Relaxed point defects in BeSnAsP (Cc)

Each is one defect in a periodic cell, named by the atoms that it adds and removes. Nearby atoms may have rearranged, and its site needn't be the most stable one. Unless it was free, the lattice is the bulk crystal's, which may come from another functional.

Cr in place of one Sn atom (As12Be12CrP12Sn11, atomic moments summing to 2.2 μB), relaxed in HSE06:
48
Lattice="-3.8721 -7.7935 5.5333 3.8721 -7.7935 -5.5333 7.8281 -3.8967 5.5293" pbc="T T T"
Sn 5.937 -8.803 -2.765
Cr 2.037 -4.932 -2.765
Be 1.951 -8.696 -2.739
P 4.143 -12.477 -1.388
As 3.744 -8.967 -1.375
Be -0.007 -14.673 0.016
Be 3.905 -10.789 -0.018
Sn 0.061 -10.711 0.047
Sn 7.918 -10.667 0.032
Be 0.031 -6.893 -0.029
Sn 3.981 -6.749 -0.034
Sn 0.139 -2.91 -0.036
P 6.12 -14.796 1.386
As 1.806 -14.411 1.376
P 2.208 -10.904 1.38
As 5.691 -10.522 1.375
P 6.091 -6.997 1.365
As 1.804 -6.619 1.378
P 2.221 -3.11 1.38
P 9.997 -10.825 1.468
Be 5.867 -16.495 2.747
Be 1.949 -12.594 2.74
Be 5.869 -8.701 2.725
Sn 5.959 -12.701 2.781
Sn 2.083 -8.803 2.769
Be -1.928 -8.691 2.785
Sn -1.833 -4.907 2.762
Sn 5.967 -4.904 2.767
Be 1.975 -4.799 2.754
As 7.763 -8.965 4.036
As 7.667 -16.771 4.143
P 0.153 -12.471 4.057
As -0.121 -8.96 4.146
P 4.168 -16.375 4.151
As 3.75 -12.877 4.155
P 8.061 -12.508 4.165
P 4.188 -8.576 4.154
As 3.775 -5.056 4.156
Be 3.935 -14.694 5.531
Be 0.023 -10.79 5.497
Sn 4.031 -10.685 5.531
Be 3.953 -6.877 5.519
Sn 0.141 -6.784 5.539
P 6.149 -10.914 6.892
As 1.821 -10.522 6.896
As 5.765 -6.607 6.883
As 5.709 -14.509 7.034
P 4.193 -12.467 9.692

Cr in place of one Sn atom (As12Be12CrP12Sn11, charge -1, atomic moments summing to 2.7 μB), relaxed in HSE06:
48
Lattice="-3.8721 -7.7935 5.5333 3.8721 -7.7935 -5.5333 7.8281 -3.8967 5.5293" pbc="T T T"
Sn 5.95 -8.812 -2.778
Be 1.959 -8.676 -2.758
Cr 2.071 -4.942 -2.652
P 4.137 -12.477 -1.4
As 3.755 -8.951 -1.383
Sn 4.011 -6.709 -0.063
Sn 0.111 -2.965 -0.075
Be -0.025 -14.683 0.034
Be 3.909 -10.782 -0.03
Sn 0.04 -10.7 0.073
Sn 7.935 -10.669 0.053
As 1.805 -6.604 1.337
P 6.116 -14.797 1.389
As 1.813 -14.404 1.38
P 2.216 -10.898 1.368
As 5.688 -10.524 1.372
P 6.081 -7.005 1.376
P 2.213 -3.118 1.353
P 9.997 -10.803 1.474
Sn 2.048 -8.789 2.747
Be 5.815 -8.7 2.747
Be 1.971 -4.801 2.735
Be 5.875 -16.493 2.765
Sn 5.988 -12.7 2.791
Be 2.028 -12.586 2.757
Sn -1.848 -4.908 2.755
Sn 5.962 -4.907 2.774
P 0.292 -12.443 4.05
As 7.669 -8.991 3.984
As -0.145 -8.967 4.136
P 4.133 -8.573 4.145
As 7.668 -16.766 4.165
P 4.169 -16.378 4.161
As 3.799 -12.881 4.163
P 8.085 -12.504 4.174
As 3.758 -5.05 4.155
Be 0.054 -10.804 5.488
Be 7.826 -10.758 5.471
Sn 4.027 -10.682 5.533
Be 3.94 -6.878 5.517
Sn 0.138 -6.791 5.528
Be 3.956 -14.696 5.561
P 6.138 -10.921 6.905
As 1.825 -10.513 6.916
As 5.76 -6.604 6.887
As 5.701 -14.545 7.043
Be 5.871 -12.62 8.296
P 4.182 -12.48 9.706

Cr in place of one Sn atom (As12Be12CrP12Sn11, charge -2, atomic moments summing to 3.3 μB), loosely relaxed in HSE06:
48
Lattice="-3.8721 -7.7935 5.5333 3.8721 -7.7935 -5.5333 7.8281 -3.8967 5.5293" pbc="T T T"
Sn 5.964 -8.819 -2.762
Be 1.958 -8.732 -2.796
Cr 2.049 -4.932 -2.727
P 4.139 -12.479 -1.393
As 3.757 -8.957 -1.385
Sn 4.015 -6.696 -0.077
Sn 0.105 -2.971 -0.082
Be 3.915 -10.778 -0.02
Sn 0.005 -10.679 0.095
Sn 7.983 -10.688 0.084
As 1.801 -6.598 1.324
P 6.116 -14.8 1.398
As 1.808 -14.411 1.391
P 2.205 -10.897 1.369
As 5.706 -10.523 1.373
P 6.08 -7.01 1.377
P 2.217 -3.116 1.35
P 10.04 -10.907 1.481
Sn 2.045 -8.78 2.737
Be 1.974 -4.804 2.73
Be 5.885 -16.502 2.779
Sn 5.994 -12.694 2.794
Be 1.987 -12.577 2.772
Be 5.834 -8.702 2.763
Sn -1.859 -4.903 2.772
Sn 5.961 -4.913 2.774
As 7.671 -8.99 3.999
As 3.784 -12.873 4.148
P 0.26 -12.425 4.061
As -0.152 -8.957 4.124
P 4.13 -8.575 4.138
As 7.66 -16.769 4.195
P 4.187 -16.38 4.187
P 8.099 -12.506 4.163
As 3.751 -5.049 4.152
Be 7.815 -10.736 5.448
Be 0.068 -10.814 5.475
Sn 4.029 -10.681 5.532
Be 3.936 -6.882 5.514
Sn 0.135 -6.793 5.539
Be 7.789 -18.628 5.568
Be 3.98 -14.665 5.575
P 6.141 -10.89 6.909
As 1.826 -10.507 6.921
As 5.753 -6.634 6.892
As 5.681 -14.456 7.063
Be 5.865 -12.582 8.248
P 4.196 -12.482 9.687

Cr in place of one Sn atom (As12Be12CrP12Sn11, charge +2, atomic moments summing to 2.2 μB), relaxed in HSE06:
48
Lattice="-3.8721 -7.7935 5.5333 3.8721 -7.7935 -5.5333 7.8281 -3.8967 5.5293" pbc="T T T"
Sn 5.92 -8.809 -2.752
Cr 2.05 -4.924 -2.793
Be 1.935 -8.702 -2.745
P 4.15 -12.464 -1.393
As 3.726 -8.964 -1.378
Be 3.905 -10.796 0.017
Sn 0.057 -10.714 0.045
Sn 7.933 -10.655 0.048
Sn 3.965 -6.738 -0.023
Sn 0.135 -2.921 -0.037
P 6.086 -7.001 1.33
P 6.116 -14.805 1.352
As 1.794 -14.409 1.376
P 2.213 -10.904 1.381
As 5.696 -10.519 1.352
As 1.79 -6.613 1.38
P 2.222 -3.116 1.381
P 10.003 -10.849 1.459
Be 5.885 -16.479 2.789
Sn 5.965 -12.709 2.792
Be 1.951 -12.587 2.769
Sn 2.068 -8.804 2.788
Be 5.891 -8.704 2.768
Sn -1.827 -4.907 2.754
Sn 5.977 -4.915 2.781
Be 1.976 -4.792 2.78
P 0.162 -12.457 4.04
As 7.779 -8.966 4.025
As 7.679 -16.775 4.139
P 4.167 -16.371 4.121
As 3.752 -12.887 4.13
As -0.143 -8.971 4.139
P 4.192 -8.567 4.126
As 3.776 -5.06 4.136
P 8.063 -12.511 4.159
Be 7.81 -18.572 5.546
Be 0.022 -10.779 5.543
Be 7.842 -10.791 5.498
Sn 4.044 -10.682 5.532
Sn 0.127 -6.776 5.539
Be 3.948 -14.706 5.564
Be 3.965 -6.885 5.551
P 6.151 -10.921 6.884
As 1.829 -10.521 6.872
As 5.765 -6.605 6.881
As 5.708 -14.487 7.014
Be 5.88 -12.586 8.307
P 4.194 -12.47 9.69
